Relaxed structures: Fm-3m Na2S(111) on P63/mmc MoSe2(0001)

7 cells of Na2S(111) on 13 of MoSe2(0001), with [12-3] along [7-5-20]; the film is strained by −1.5% and −1.5% in the plane and +1.0% along its normal. The learned potential PET-MAD placed the film on the substrate, for up to three pairs of terminations. DFT then relaxed up to 6 Å on each side of the interface, with the rest of the substrate held and the rest of the film rigid, and the same atoms of each slab alone.

The interface (52 Mo, 70 Na, 35 S and 104 Se atoms), relaxed in r2SCAN+rVV10:
261
Lattice="-3.31 11.466 0 -8.2749 -8.5995 0 0 0 56" pbc="T T F"
Se -8.27 -4.778 6.619
Se -4.96 -4.778 6.619
Se -9.925 -1.911 6.619
Se -6.615 -1.911 6.619
Se -3.305 -1.911 6.619
Se -8.27 0.955 6.619
Se -4.96 0.955 6.619
Se -1.65 0.955 6.619
Se -9.925 3.822 6.619
Se -6.615 3.822 6.619
Se -3.305 3.822 6.619
Se -4.96 6.688 6.619
Se -3.305 9.555 6.619
Mo -8.272 -6.689 8.273
Mo -6.617 -3.823 8.273
Mo -8.272 -0.956 8.273
Mo -4.962 -0.956 8.273
Mo -1.652 -0.956 8.273
Mo -9.927 1.91 8.273
Mo -6.617 1.91 8.273
Mo -3.307 1.91 8.273
Mo -8.272 4.777 8.273
Mo -4.962 4.777 8.273
Mo -1.652 4.777 8.273
Mo -6.617 7.643 8.273
Mo -3.307 7.643 8.273
Se -8.273 -4.779 9.922
Se -4.963 -4.779 9.922
Se -9.928 -1.913 9.922
Se -6.618 -1.912 9.922
Se -3.308 -1.913 9.922
Se -8.273 0.954 9.922
Se -4.963 0.954 9.922
Se -1.653 0.954 9.922
Se -9.928 3.82 9.922
Se -6.617 3.821 9.922
Se -3.308 3.821 9.922
Se -4.963 6.687 9.922
Se -3.308 9.553 9.922
Se -8.275 -6.689 13.207
Se -6.62 -3.822 13.207
Se -8.275 -0.955 13.207
Se -4.965 -0.956 13.207
Se -1.655 -0.955 13.207
Se -9.93 1.911 13.207
Se -6.62 1.911 13.207
Se -3.31 1.911 13.207
Se -8.275 4.777 13.207
Se -4.965 4.777 13.207
Se -1.655 4.777 13.207
Se -6.62 7.644 13.207
Se -3.31 7.644 13.207
Mo -8.275 -4.778 14.866
Mo -4.965 -4.777 14.866
Mo -9.93 -1.911 14.866
Mo -6.62 -1.911 14.866
Mo -3.31 -1.911 14.866
Mo -8.275 0.956 14.866
Mo -4.965 0.956 14.866
Mo -1.655 0.956 14.866
Mo -9.93 3.822 14.866
Mo -6.62 3.822 14.866
Mo -3.31 3.822 14.866
Mo -4.965 6.689 14.866
Mo -3.31 9.555 14.866
Se -8.275 -6.689 16.526
Se -6.62 -3.822 16.526
Se -8.275 -0.955 16.526
Se -4.965 -0.956 16.526
Se -1.655 -0.955 16.526
Se -9.93 1.911 16.526
Se -6.62 1.911 16.526
Se -3.31 1.911 16.526
Se -8.275 4.777 16.526
Se -4.965 4.777 16.526
Se -1.655 4.777 16.526
Se -6.62 7.644 16.526
Se -3.31 7.644 16.526
Se -8.275 -4.778 19.77
Se -4.965 -4.777 19.77
Se -9.93 -1.911 19.77
Se -6.62 -1.911 19.77
Se -3.31 -1.911 19.77
Se -8.275 0.956 19.77
Se -4.965 0.956 19.77
Se -1.655 0.956 19.77
Se -9.93 3.822 19.77
Se -6.62 3.822 19.77
Se -3.31 3.822 19.77
Se -4.965 6.689 19.77
Se -3.31 9.555 19.77
Mo -8.275 -6.689 21.429
Mo -6.62 -3.822 21.429
Mo -8.275 -0.955 21.429
Mo -4.965 -0.956 21.429
Mo -1.655 -0.955 21.429
Mo -9.93 1.911 21.429
Mo -6.62 1.911 21.429
Mo -3.31 1.911 21.429
Mo -8.275 4.777 21.429
Mo -4.965 4.777 21.429
Mo -1.655 4.777 21.429
Mo -6.62 7.644 21.429
Mo -3.31 7.644 21.429
Se -8.275 -4.778 23.088
Se -4.965 -4.777 23.088
Se -9.93 -1.911 23.088
Se -6.62 -1.911 23.088
Se -3.31 -1.911 23.088
Se -8.275 0.956 23.088
Se -4.965 0.956 23.088
Se -1.655 0.956 23.088
Se -9.93 3.822 23.088
Se -6.62 3.822 23.088
Se -3.31 3.822 23.088
Se -4.965 6.689 23.088
Se -3.31 9.555 23.088
Se -8.264 -6.688 26.324
Se -6.611 -3.826 26.332
Se -8.262 -0.965 26.324
Se -4.959 -0.968 26.319
Se -1.648 -0.961 26.321
Se -9.92 1.909 26.32
Se -6.613 1.904 26.302
Se -3.298 1.905 26.305
Se -8.271 4.779 26.315
Se -4.954 4.775 26.302
Se -1.637 4.774 26.319
Se -6.615 7.639 26.322
Se -3.297 7.637 26.321
Mo -8.266 -4.78 27.986
Mo -4.956 -4.784 27.983
Mo -9.917 -1.92 27.98
Mo -6.609 -1.916 27.986
Mo -3.306 -1.917 27.979
Mo -8.258 0.952 27.971
Mo -4.957 0.954 27.959
Mo -1.65 0.956 27.972
Mo -9.917 3.822 27.977
Mo -6.608 3.817 27.955
Mo -3.302 3.816 27.959
Mo -4.957 6.676 27.969
Mo -3.299 9.55 27.976
Se -8.268 -6.701 29.635
Se -8.268 -0.953 29.639
Se -1.643 -0.957 29.62
Se -4.952 -0.946 29.637
Se -9.917 1.903 29.621
Se -6.603 1.913 29.623
Se -3.308 1.911 29.623
Se -8.254 4.763 29.635
Se -4.957 4.764 29.622
Se -1.659 4.768 29.639
Se -6.603 7.638 29.634
Se -3.306 7.638 29.622
Se -6.609 -3.828 29.652
Na -8.623 -5.35 32.441
Na -6.731 -1.276 32.431
Na -4.843 2.829 32.431
Na -7.455 6.513 32.446
Na -2.246 -0.862 32.54
Na -9.338 2.424 32.522
Na -2.943 6.923 32.524
S -6.265 -6.446 33.376
S -8.854 -2.769 33.374
S -4.378 -2.364 33.377
S -6.967 1.322 33.373
S -2.478 1.743 33.377
S -5.084 5.421 33.376
S -3.187 9.517 33.402
Na -8.39 -7.941 34.358
Na -6.499 -3.859 34.354
Na -9.085 -0.18 34.357
Na -4.617 0.239 34.352
Na -7.201 3.924 34.353
Na -2.715 4.323 34.353
Na -5.326 8.006 34.358
Na -6.261 -6.451 36.209
Na -8.861 -2.77 36.208
Na -4.373 -2.358 36.209
Na -6.971 1.328 36.21
Na -2.48 1.736 36.21
Na -5.079 5.422 36.211
Na -3.188 9.517 36.213
S -8.389 -7.953 37.176
S -6.498 -3.86 37.175
S -9.097 -0.175 37.176
S -4.607 0.235 37.173
S -7.207 3.92 37.172
S -2.715 4.331 37.173
S -5.318 8.015 37.176
Na -8.626 -5.361 38.135
Na -6.735 -1.266 38.135
Na -2.243 -0.857 38.135
Na -9.335 2.419 38.135
Na -4.843 2.829 38.135
Na -7.444 6.514 38.135
Na -2.952 6.924 38.135
Na -8.39 -7.955 39.997
Na -6.498 -3.86 39.997
Na -9.099 -0.174 39.997
Na -4.607 0.235 39.997
Na -7.208 3.921 39.997
Na -2.716 4.33 39.997
Na -5.316 8.016 39.997
S -8.626 -5.361 40.954
S -6.734 -1.266 40.954
S -2.242 -0.857 40.954
S -9.335 2.419 40.954
S -4.843 2.829 40.954
S -7.444 6.514 40.954
S -2.952 6.924 40.954
Na -6.262 -6.453 41.912
Na -8.862 -2.768 41.912
Na -4.37 -2.358 41.912
Na -6.971 1.327 41.912
Na -2.479 1.737 41.912
Na -5.08 5.422 41.912
Na -3.188 9.517 41.912
Na -8.626 -5.361 43.773
Na -6.735 -1.266 43.773
Na -2.243 -0.857 43.773
Na -9.335 2.419 43.773
Na -4.843 2.829 43.773
Na -7.444 6.514 43.773
Na -2.952 6.924 43.773
S -6.262 -6.453 44.731
S -8.862 -2.768 44.731
S -4.37 -2.358 44.731
S -6.971 1.327 44.731
S -2.479 1.737 44.731
S -5.079 5.422 44.731
S -3.188 9.517 44.731
Na -8.395 -7.958 45.685
Na -6.504 -3.863 45.685
Na -9.104 -0.178 45.685
Na -4.612 0.232 45.685
Na -7.213 3.918 45.685
Na -2.721 4.327 45.685
Na -5.322 8.012 45.685
Na -6.25 -6.447 47.53
Na -8.851 -2.762 47.53
Na -4.359 -2.352 47.53
Na -6.96 1.334 47.53
Na -2.467 1.743 47.53
Na -5.068 5.429 47.53
Na -3.177 9.524 47.53
S -8.381 -7.952 48.526
S -6.489 -3.857 48.526
S -9.09 -0.172 48.526
S -4.598 0.238 48.526
S -7.199 3.923 48.526
S -2.707 4.332 48.526
S -5.307 8.018 48.526
Na -8.62 -5.361 49.413
Na -6.729 -1.266 49.413
Na -2.236 -0.856 49.413
Na -9.329 2.42 49.413
Na -4.837 2.829 49.413
Na -7.438 6.515 49.413
Na -2.946 6.924 49.413

The strained slab of Fm-3m Na2S(111) alone (70 Na and 35 S atoms), relaxed in r2SCAN+rVV10:
105
Lattice="-3.31 11.466 0 -8.2749 -8.5995 0 0 0 30.24" pbc="T T F"
Na -8.625 -5.361 6.68
Na -6.735 -1.263 6.682
Na -2.242 -0.855 6.678
Na -9.33 2.419 6.676
Na -4.843 2.829 6.677
Na -7.439 6.516 6.682
Na -2.946 6.921 6.673
S -6.259 -6.453 7.56
S -8.859 -2.766 7.561
S -4.365 -2.357 7.561
S -6.968 1.327 7.566
S -2.476 1.739 7.564
S -5.076 5.42 7.563
S -3.184 9.516 7.555
Na -8.384 -7.958 8.554
Na -6.495 -3.859 8.551
Na -9.097 -0.173 8.556
Na -4.604 0.239 8.555
Na -7.203 3.919 8.555
Na -2.711 4.33 8.557
Na -5.309 8.015 8.553
Na -6.264 -6.45 10.389
Na -8.862 -2.766 10.383
Na -4.367 -2.356 10.388
Na -6.97 1.326 10.391
Na -2.475 1.738 10.387
Na -5.08 5.421 10.388
Na -3.186 9.519 10.383
S -8.386 -7.955 11.344
S -6.497 -3.856 11.344
S -9.098 -0.175 11.345
S -4.603 0.238 11.346
S -7.208 3.922 11.346
S -2.714 4.331 11.347
S -5.314 8.017 11.344
Na -8.624 -5.36 12.289
Na -6.733 -1.265 12.289
Na -2.241 -0.856 12.289
Na -9.333 2.42 12.289
Na -4.841 2.83 12.289
Na -7.442 6.515 12.289
Na -2.95 6.925 12.289
Na -8.388 -7.954 14.15
Na -6.497 -3.859 14.15
Na -9.097 -0.173 14.15
Na -4.605 0.236 14.15
Na -7.206 3.922 14.15
Na -2.714 4.331 14.15
Na -5.314 8.017 14.15
S -8.624 -5.36 15.108
S -6.733 -1.265 15.108
S -2.241 -0.856 15.108
S -9.333 2.42 15.108
S -4.841 2.83 15.108
S -7.442 6.515 15.108
S -2.95 6.925 15.108
Na -6.26 -6.452 16.066
Na -8.861 -2.767 16.066
Na -4.369 -2.357 16.066
Na -6.969 1.328 16.066
Na -2.477 1.738 16.066
Na -5.078 5.423 16.066
Na -3.186 9.518 16.066
Na -8.624 -5.36 17.927
Na -6.733 -1.265 17.927
Na -2.241 -0.856 17.927
Na -9.334 2.42 17.927
Na -4.841 2.83 17.927
Na -7.442 6.515 17.927
Na -2.95 6.925 17.927
S -6.26 -6.452 18.885
S -8.86 -2.767 18.885
S -4.368 -2.357 18.885
S -6.969 1.328 18.885
S -2.477 1.738 18.885
S -5.078 5.423 18.885
S -3.186 9.518 18.885
Na -8.393 -7.957 19.839
Na -6.502 -3.862 19.839
Na -9.102 -0.176 19.839
Na -4.61 0.233 19.839
Na -7.211 3.919 19.839
Na -2.719 4.328 19.839
Na -5.32 8.014 19.839
Na -6.248 -6.446 21.684
Na -8.849 -2.76 21.684
Na -4.357 -2.351 21.684
Na -6.958 1.335 21.684
Na -2.466 1.744 21.684
Na -5.066 5.43 21.684
Na -3.175 9.525 21.684
S -8.379 -7.951 22.68
S -6.488 -3.856 22.68
S -9.088 -0.171 22.68
S -4.596 0.239 22.68
S -7.197 3.924 22.68
S -2.705 4.334 22.68
S -5.306 8.019 22.68
Na -8.618 -5.36 23.567
Na -6.727 -1.265 23.567
Na -2.235 -0.855 23.567
Na -9.327 2.421 23.567
Na -4.835 2.83 23.567
Na -7.436 6.516 23.567
Na -2.944 6.925 23.567
